Relaxed surfaces of AsSi2Ge5SbHg (P3m1)

Miller indices refer to the conventional cell with roughly a = 3.9 Å, c = 36.9 Å. A slab's termination, or an adsorbate's site, needn't be the most stable one. Unless it was free, the lattice is the bulk crystal's, which may come from another functional.

A (0001) slab (2 As, 10 Ge, 2 Hg, 2 Sb and 4 Si atoms), relaxed in r2SCAN with the first 13 atoms held:
20
Lattice="3.9361 0 0 -1.9681 3.4088 0 0 0 48.4039" pbc="T T F"
Ge 0 2.273 11.711
Ge 0 2.273 14.166
Ge 1.968 1.136 15.014
Ge 1.968 1.136 17.469
Ge 0 0 18.312
Ge 0 0 20.756
Sb 0 2.273 22.046
Hg 1.968 1.136 25.07
Hg 0 2.273 27.472
As 0 0 30.557
Si 0 2.273 31.56
Si 0 2.273 33.896
Ge 1.968 1.136 34.68
Sb 1.968 1.136 7.151
Ge 0 0 8.434
Ge 0 0 10.873
Ge 1.968 1.136 37.144
Si 0 0 37.925
Si 0 0 40.26
As 0 2.273 41.256

A (0001) slab (2 As, 10 Ge, 2 Hg, 2 Sb and 4 Si atoms), relaxed in r2SCAN with the first 14 atoms held:
20
Lattice="3.9361 0 0 -1.9681 3.4088 0 0 0 48.8924" pbc="T T F"
Ge 1.968 1.136 13.727
Si 0 0 14.511
Si 0 0 16.848
As 0 2.273 17.847
Sb 1.968 1.136 21.421
Ge 0 0 22.706
Ge 0 0 25.149
Ge 0 2.273 25.992
Ge 0 2.273 28.446
Ge 1.968 1.136 29.295
Ge 1.968 1.136 31.75
Ge 0 0 32.592
Ge 0 0 35.037
Sb 0 2.273 36.327
As 0 0 7.154
Si 0 2.273 8.149
Si 0 2.273 10.484
Ge 1.968 1.136 11.264
Hg 1.968 1.136 39.313
Hg 0 2.273 41.683

A (10-12) slab (8 As, 40 Ge, 8 Hg, 8 Sb and 16 Si atoms), relaxed in r2SCAN with the first 30 atoms held:
80
Lattice="3.9361 0 0 0 38.3094 0 0 0 27.516" pbc="T T F"
Ge 0 17.885 11.762
Ge 1.968 24.583 11.819
Hg 0 31.436 11.904
Si 1.968 38.024 11.94
Si 0 6.183 11.956
Sb 1.968 13.185 12.067
Ge 0 20.301 12.199
Ge 1.968 26.988 12.254
Si 1.968 2.014 12.356
Si 0 8.483 12.371
Ge 0 14.248 13.414
Ge 1.968 20.933 13.468
Ge 0 2.583 13.614
Sb 0 28.056 13.602
As 1.968 9.264 13.667
Ge 0 16.652 13.849
Ge 1.968 23.349 13.905
As 1.968 36.633 13.998
Ge 0 5.008 14.052
Hg 0 33.394 14.567
Ge 1.968 17.279 15.117
Ge 0 23.976 15.173
Si 1.968 5.577 15.31
Hg 1.968 30.829 15.258
Si 0 37.418 15.295
Sb 0 12.578 15.421
Ge 1.968 19.694 15.554
Ge 0 26.382 15.608
Si 0 1.407 15.711
Si 1.968 7.876 15.726
Ge 1.968 22.874 6.806
Ge 0 4.762 7.258
As 1.968 38.235 7.426
Ge 0 17.412 7.517
Ge 0 24.041 7.749
Hg 0 35.867 7.742
Si 1.968 5.869 8.188
Sb 0 14.739 8.224
Ge 1.968 18.6 8.338
Si 0 0.545 8.71
Ge 1.968 21.11 8.664
Ge 0 26.124 8.938
Si 0 2.926 8.971
Hg 1.968 34.169 9.16
Si 1.968 7.821 9.395
Sb 1.968 27.739 9.632
As 0 9.173 10.023
Ge 1.968 14.943 9.976
Ge 0 21.508 10.076
Ge 1.968 3.217 10.3
Ge 1.968 17.33 10.48
Ge 0 23.998 10.507
As 0 37.361 10.664
Ge 1.968 5.659 10.753
Hg 1.968 33.902 12.093
Ge 0 20.24 16.821
Ge 1.968 1.912 16.918
Ge 1.968 13.727 16.854
As 0 8.587 16.997
Hg 1.968 33.645 17.069
Ge 1.968 16.18 17.24
Ge 0 22.639 17.237
Sb 1.968 27.134 17.297
Ge 1.968 4.356 17.354
As 0 36.705 17.637
Hg 0 30.541 17.874
Si 1.968 38.059 18.272
Ge 0 16.829 18.559
Si 0 4.629 18.694
Ge 1.968 22.657 18.705
Si 0 7.056 18.882
Ge 0 19.317 19.093
Ge 1.968 25.082 19.23
Sb 1.968 12.983 19.44
Si 1.968 1.7 19.483
Ge 0 14.697 19.933
Sb 0 26.645 19.946
As 1.968 7.154 20.211
Ge 1.968 20.484 20.29
Ge 0 2.807 20.412

A (10-11) slab (8 As, 40 Ge, 8 Hg, 8 Sb and 16 Si atoms), relaxed in r2SCAN with the first 31 atoms held:
80
Lattice="3.9361 0 0 1.9681 37.8517 0 0 0 27.665" pbc="T T F"
Sb 3.936 28.804 11.466
Si 3.936 6.872 11.764
Si 3.936 9.2 11.975
Ge 1.968 21.698 11.964
Hg 3.936 34.208 11.954
Ge 1.968 24.143 12.185
Si 1.968 0.428 12.322
Si 1.968 2.754 12.533
Ge 3.936 15.034 12.502
Ge 3.936 17.467 12.722
Hg 1.968 31.713 12.87
As 1.968 10.092 13.196
Ge 3.936 24.88 13.393
Ge 3.936 27.315 13.613
Ge 3.936 3.433 13.735
Ge 1.968 18.204 13.93
Ge 3.936 5.887 13.957
Ge 1.968 20.649 14.151
As 3.936 37.076 14.495
Sb 3.936 13.549 14.65
Sb 1.968 28.497 14.861
Si 1.968 6.565 15.159
Hg 1.968 33.901 15.349
Si 1.968 8.893 15.37
Ge 3.936 21.391 15.359
Ge 3.936 23.836 15.58
Si 3.936 0.121 15.717
Si 3.936 2.447 15.928
Ge 1.968 14.727 15.897
Ge 1.968 17.16 16.117
Hg 3.936 31.406 16.265
Ge 1.968 18.777 6.785
Ge 3.936 5.064 7.208
Sb 1.968 28.585 7.715
As 1.968 0.753 7.793
Ge 1.968 20.984 7.763
Si 1.968 6.248 8.037
Sb 3.936 14.073 8.2
Ge 3.936 22.247 8.486
Ge 3.936 24.784 8.461
Hg 3.936 30.508 8.63
Ge 1.968 15.565 8.957
Si 3.936 0.97 9.102
Si 3.936 3.402 9.08
Si 1.968 8.297 9.069
Ge 1.968 18.015 9.172
As 3.936 9.696 9.58
Ge 1.968 25.115 9.92
Hg 1.968 32.463 9.873
Ge 1.968 27.581 10.147
Ge 1.968 3.789 10.389
Ge 3.936 18.56 10.507
Ge 1.968 6.258 10.61
Ge 3.936 21.01 10.703
Sb 1.968 13.897 11.104
As 1.968 37.462 11.118
As 3.936 9.711 16.573
Ge 1.968 24.473 16.861
Ge 1.968 3.061 17.084
Ge 1.968 26.934 17.105
Ge 1.968 5.531 17.303
Ge 3.936 17.889 17.338
Ge 3.936 20.403 17.604
Hg 3.936 34.354 17.886
As 1.968 37.472 18.114
Si 1.968 1.025 18.624
Si 3.936 5.919 18.614
Si 3.936 8.355 18.586
Sb 1.968 14.314 18.58
Sb 3.936 27.838 18.604
Hg 1.968 31.367 18.878
Ge 1.968 20.776 19.085
Ge 1.968 23.416 19.148
Ge 3.936 15.974 19.227
Si 1.968 3.073 19.657
As 1.968 8.558 19.898
Ge 3.936 18.399 19.925
Ge 3.936 24.654 19.918
Ge 3.936 4.257 20.486
Ge 3.936 26.727 21.101

A (10-11) slab (8 As, 40 Ge, 8 Hg, 8 Sb and 16 Si atoms), relaxed in r2SCAN with the first 31 atoms held:
80
Lattice="3.9361 0 0 1.9681 37.8517 0 0 0 27.665" pbc="T T F"
Sb 3.936 28.804 11.466
Si 3.936 6.872 11.764
Si 3.936 9.2 11.975
Ge 1.968 21.698 11.964
Hg 3.936 34.208 11.954
Ge 1.968 24.143 12.185
Si 1.968 0.428 12.322
Si 1.968 2.754 12.533
Ge 3.936 15.034 12.502
Ge 3.936 17.467 12.722
Hg 1.968 31.713 12.87
As 1.968 10.092 13.196
Ge 3.936 24.88 13.393
Ge 3.936 27.315 13.613
Ge 3.936 3.433 13.735
Ge 1.968 18.204 13.93
Ge 3.936 5.887 13.957
Ge 1.968 20.649 14.151
As 3.936 37.076 14.495
Sb 3.936 13.549 14.65
Sb 1.968 28.497 14.861
Si 1.968 6.565 15.159
Hg 1.968 33.901 15.349
Si 1.968 8.893 15.37
Ge 3.936 21.391 15.359
Ge 3.936 23.836 15.58
Si 3.936 0.121 15.717
Si 3.936 2.447 15.928
Ge 1.968 14.727 15.897
Ge 1.968 17.16 16.117
Hg 3.936 31.406 16.265
Ge 1.968 18.767 6.767
Ge 3.936 5.062 7.206
Sb 1.968 28.688 7.742
As 1.968 0.727 7.788
Ge 1.968 20.97 7.761
Si 1.968 6.247 8.035
Sb 3.936 14.055 8.206
Ge 3.936 24.755 8.443
Ge 3.936 22.232 8.491
Hg 3.936 30.618 8.679
Ge 1.968 15.561 8.95
Si 3.936 0.969 9.099
Si 3.936 3.401 9.079
Si 1.968 8.297 9.068
Ge 1.968 18.012 9.163
As 3.936 9.696 9.579
Ge 1.968 25.125 9.908
Hg 1.968 32.557 9.862
Ge 1.968 27.594 10.137
Ge 1.968 3.789 10.39
Ge 3.936 18.551 10.505
Ge 1.968 6.259 10.609
Ge 3.936 20.999 10.705
Sb 1.968 13.894 11.093
As 1.968 37.462 11.117
As 3.936 9.711 16.575
Ge 1.968 24.48 16.816
Ge 1.968 3.061 17.084
Ge 1.968 26.908 17.088
Ge 1.968 5.533 17.303
Ge 3.936 17.909 17.38
Ge 3.936 20.441 17.64
Hg 3.936 34.276 17.915
As 1.968 37.471 18.114
Sb 1.968 14.116 18.511
Si 1.968 1.024 18.625
Si 3.936 5.921 18.614
Si 3.936 8.355 18.591
Sb 3.936 27.583 18.712
Hg 1.968 30.808 18.773
Ge 3.936 15.761 19.146
Ge 1.968 20.894 19.094
Ge 1.968 23.479 19.068
Si 1.968 3.074 19.657
As 1.968 8.593 19.903
Ge 3.936 24.702 19.899
Ge 3.936 18.043 19.995
Ge 3.936 4.258 20.486
Ge 3.936 26.653 21.296
